Relaxed structures from a DFT study of B on Si's site next to a vacancy of Si in Si (Fd-3m)

They can include metastable forms, forms that only their symmetry keeps from distorting, and reference structures, such as a clean host or a free molecule. Many lattices were held, and may come from another functional. Learned potentials proposed many of the starting structures, and made any amorphous part.

A supercell with the defect (1 B and 62 Si atoms, charge +1), relaxed in r2SCAN:
63
Lattice="10.8884 0 0 0 0 10.8885 0 -10.8885 0" pbc="T T T"
Si 6.041 -10.292 0.533
Si 0.722 -10.234 0.652
Si 3.405 -7.483 0.678
Si 8.835 -7.497 0.677
Si 0.667 -4.778 0.714
Si 6.099 -4.723 0.651
Si 8.851 -2.04 0.678
Si 4.777 -8.88 1.973
Si 10.217 -8.865 2.047
Si 2.035 -6.149 2.048
Si 7.466 -6.113 2.047
Si 10.184 -3.409 2.049
Si 7.454 -0.668 1.972
Si 4.728 -3.437 2.075
Si 2.008 -0.714 2.076
Si 3.432 -10.234 3.361
Si 8.829 -10.221 3.378
Si 0.676 -7.502 3.409
Si 6.112 -7.504 3.377
Si 3.37 -4.779 3.417
Si 8.83 -4.767 3.409
Si 0.666 -2.073 3.417
Si 6.098 -2.013 3.36
Si 7.494 -8.839 4.745
Si 2.037 -8.868 4.756
Si 4.771 -6.133 4.771
Si 10.206 -6.126 4.766
Si 2.033 -3.411 4.787
Si 7.464 -3.406 4.755
Si 4.769 -0.676 4.763
Si 10.2 -0.673 4.772
Si 0.706 -10.224 6.145
Si 6.137 -10.195 6.109
Si 3.407 -7.499 6.137
Si 8.849 -7.484 6.122
Si 0.674 -4.77 6.143
Si 6.11 -4.739 6.144
Si 3.404 -2.041 6.119
Si 8.833 -2.037 6.137
Si 4.788 -8.852 7.487
Si 10.226 -8.84 7.477
Si 2.036 -6.117 7.507
Si 7.493 -6.107 7.477
Si 10.216 -3.408 7.507
Si 4.773 -3.334 7.519
Si 2.111 -0.671 7.519
Si 7.481 -0.655 7.487
Si 8.859 -10.195 8.832
Si 6.138 -7.474 8.832
Si 3.55 -10.295 8.931
Si 0.705 -7.506 8.861
Si 3.433 -4.724 8.875
Si 8.827 -4.74 8.861
Si 0.721 -2.013 8.875
Si 6.039 -1.894 8.931
B 5.092 -0.353 9.881
Si 2.11 -8.881 10.195
Si 7.484 -8.849 10.183
Si 4.771 -6.128 10.202
Si 10.201 -6.132 10.201
Si 2.008 -3.438 10.244
Si 7.452 -3.334 10.195
Si 10.206 -0.673 10.202

A supercell with the defect (1 B and 62 Si atoms, charge +1), relaxed in HSE06:
63
Lattice="10.8884 0 0 0 0 10.8885 0 -10.8885 0" pbc="T T T"
Si 6.045 -10.288 0.531
Si 0.721 -10.235 0.649
Si 6.098 -4.723 0.648
Si 3.404 -7.484 0.678
Si 8.835 -7.497 0.677
Si 0.662 -4.783 0.719
Si 8.849 -2.04 0.678
Si 4.778 -8.88 1.971
Si 10.219 -8.867 2.046
Si 2.035 -6.152 2.049
Si 7.465 -6.113 2.046
Si 10.182 -3.41 2.05
Si 7.453 -0.666 1.971
Si 4.728 -3.443 2.08
Si 2.001 -0.716 2.082
Si 3.435 -10.235 3.361
Si 8.828 -10.222 3.378
Si 0.675 -7.504 3.411
Si 6.111 -7.505 3.377
Si 3.365 -4.783 3.422
Si 8.828 -4.769 3.411
Si 0.661 -2.078 3.422
Si 6.097 -2.01 3.36
Si 7.495 -8.838 4.743
Si 2.038 -8.869 4.754
Si 4.771 -6.133 4.771
Si 10.206 -6.126 4.766
Si 2.032 -3.412 4.789
Si 7.463 -3.405 4.754
Si 4.769 -0.675 4.765
Si 10.199 -0.673 4.772
Si 0.706 -10.224 6.145
Si 6.138 -10.195 6.108
Si 3.407 -7.499 6.137
Si 8.849 -7.484 6.122
Si 0.673 -4.772 6.145
Si 6.109 -4.739 6.144
Si 3.404 -2.041 6.121
Si 8.834 -2.037 6.137
Si 4.791 -8.849 7.485
Si 10.227 -8.838 7.476
Si 2.038 -6.116 7.508
Si 7.495 -6.105 7.476
Si 10.217 -3.406 7.508
Si 4.775 -3.332 7.519
Si 2.112 -0.67 7.519
Si 7.484 -0.653 7.486
Si 8.861 -10.194 8.831
Si 6.139 -7.473 8.831
Si 3.552 -10.29 8.926
Si 0.705 -7.506 8.861
Si 3.436 -4.724 8.875
Si 8.827 -4.74 8.861
Si 0.721 -2.01 8.876
Si 6.044 -1.893 8.926
B 5.096 -0.348 9.876
Si 2.112 -8.881 10.194
Si 7.486 -8.847 10.181
Si 4.771 -6.129 10.201
Si 10.201 -6.132 10.201
Si 2.002 -3.443 10.244
Si 7.452 -3.333 10.194
Si 10.205 -0.673 10.202

A supercell with the defect (1 B and 62 Si atoms, charge +1), relaxed in PBEsol:
63
Lattice="10.8884 0 0 0 0 10.8885 0 -10.8885 0" pbc="T T T"
Si 6.035 -10.298 0.529
Si 0.729 -10.24 0.654
Si 3.404 -7.481 0.677
Si 8.835 -7.496 0.679
Si 0.668 -4.777 0.714
Si 6.093 -4.715 0.652
Si 8.852 -2.041 0.678
Si 4.777 -8.881 1.969
Si 10.221 -8.87 2.047
Si 7.461 -6.11 2.047
Si 7.452 -0.667 1.969
Si 2.033 -6.15 2.05
Si 4.696 -3.417 2.054
Si 10.183 -3.411 2.051
Si 2.028 -0.747 2.055
Si 3.43 -10.24 3.352
Si 8.828 -10.223 3.376
Si 0.675 -7.505 3.411
Si 6.109 -7.505 3.375
Si 3.37 -4.778 3.416
Si 8.827 -4.768 3.411
Si 0.667 -2.073 3.416
Si 6.092 -2.015 3.352
Si 7.494 -8.839 4.744
Si 2.038 -8.873 4.753
Si 4.771 -6.133 4.771
Si 10.205 -6.126 4.767
Si 2.031 -3.413 4.787
Si 7.459 -3.406 4.753
Si 4.769 -0.675 4.761
Si 10.2 -0.673 4.771
Si 0.707 -10.226 6.146
Si 6.137 -10.195 6.109
Si 3.405 -7.499 6.138
Si 8.848 -7.485 6.122
Si 0.673 -4.771 6.145
Si 6.107 -4.738 6.145
Si 3.404 -2.041 6.116
Si 8.834 -2.039 6.138
Si 4.787 -8.852 7.488
Si 10.226 -8.84 7.477
Si 2.037 -6.113 7.513
Si 7.493 -6.107 7.477
Si 10.219 -3.407 7.513
Si 4.775 -3.33 7.52
Si 2.114 -0.671 7.52
Si 7.481 -0.655 7.488
Si 8.859 -10.195 8.833
Si 6.138 -7.475 8.833
Si 3.554 -10.301 8.936
Si 0.706 -7.508 8.863
Si 3.431 -4.715 8.881
Si 8.826 -4.739 8.863
Si 0.73 -2.015 8.882
Si 6.033 -1.89 8.935
B 5.099 -0.346 9.873
Si 2.113 -8.884 10.193
Si 7.483 -8.849 10.185
Si 4.771 -6.126 10.202
Si 10.202 -6.132 10.201
Si 7.451 -3.331 10.193
Si 10.207 -0.673 10.202
Si 2.03 -3.416 10.277

A supercell with the defect (1 B and 62 Si atoms, charge +1), relaxed in RPBE:
63
Lattice="10.8884 0 0 0 0 10.8885 0 -10.8885 0" pbc="T T T"
Si 6.037 -10.296 0.532
Si 0.734 -10.248 0.656
Si 3.404 -7.482 0.679
Si 8.838 -7.494 0.678
Si 0.672 -4.772 0.715
Si 6.085 -4.711 0.654
Si 8.851 -2.041 0.679
Si 4.776 -8.883 1.972
Si 10.223 -8.873 2.045
Si 7.458 -6.109 2.045
Si 4.674 -3.398 2.036
Si 2.046 -0.769 2.037
Si 7.451 -0.668 1.971
Si 2.033 -6.15 2.051
Si 10.183 -3.411 2.052
Si 3.429 -10.247 3.348
Si 6.085 -2.016 3.347
Si 8.828 -10.223 3.375
Si 0.676 -7.506 3.411
Si 6.11 -7.505 3.375
Si 3.37 -4.771 3.411
Si 8.826 -4.769 3.411
Si 0.673 -2.073 3.411
Si 7.494 -8.839 4.744
Si 2.04 -8.876 4.751
Si 4.771 -6.128 4.766
Si 10.205 -6.128 4.767
Si 2.031 -3.413 4.788
Si 7.456 -3.404 4.751
Si 4.768 -0.676 4.762
Si 10.204 -0.672 4.767
Si 0.708 -10.226 6.145
Si 6.137 -10.196 6.109
Si 3.406 -7.496 6.134
Si 8.849 -7.485 6.123
Si 0.673 -4.771 6.146
Si 6.107 -4.737 6.145
Si 3.403 -2.041 6.119
Si 8.837 -2.038 6.134
Si 4.786 -8.851 7.487
Si 10.227 -8.84 7.477
Si 2.038 -6.112 7.514
Si 7.493 -6.106 7.477
Si 10.22 -3.406 7.514
Si 4.773 -3.333 7.522
Si 2.112 -0.672 7.522
Si 7.481 -0.657 7.488
Si 8.86 -10.196 8.833
Si 6.138 -7.474 8.833
Si 3.551 -10.299 8.935
Si 0.707 -7.507 8.863
Si 3.429 -4.713 8.887
Si 8.826 -4.738 8.863
Si 0.733 -2.017 8.887
Si 6.035 -1.893 8.935
B 5.092 -0.352 9.88
Si 2.111 -8.885 10.196
Si 7.484 -8.849 10.185
Si 4.77 -6.126 10.203
Si 10.205 -6.128 10.2
Si 7.449 -3.333 10.196
Si 10.207 -0.675 10.203
Si 2.045 -3.401 10.296
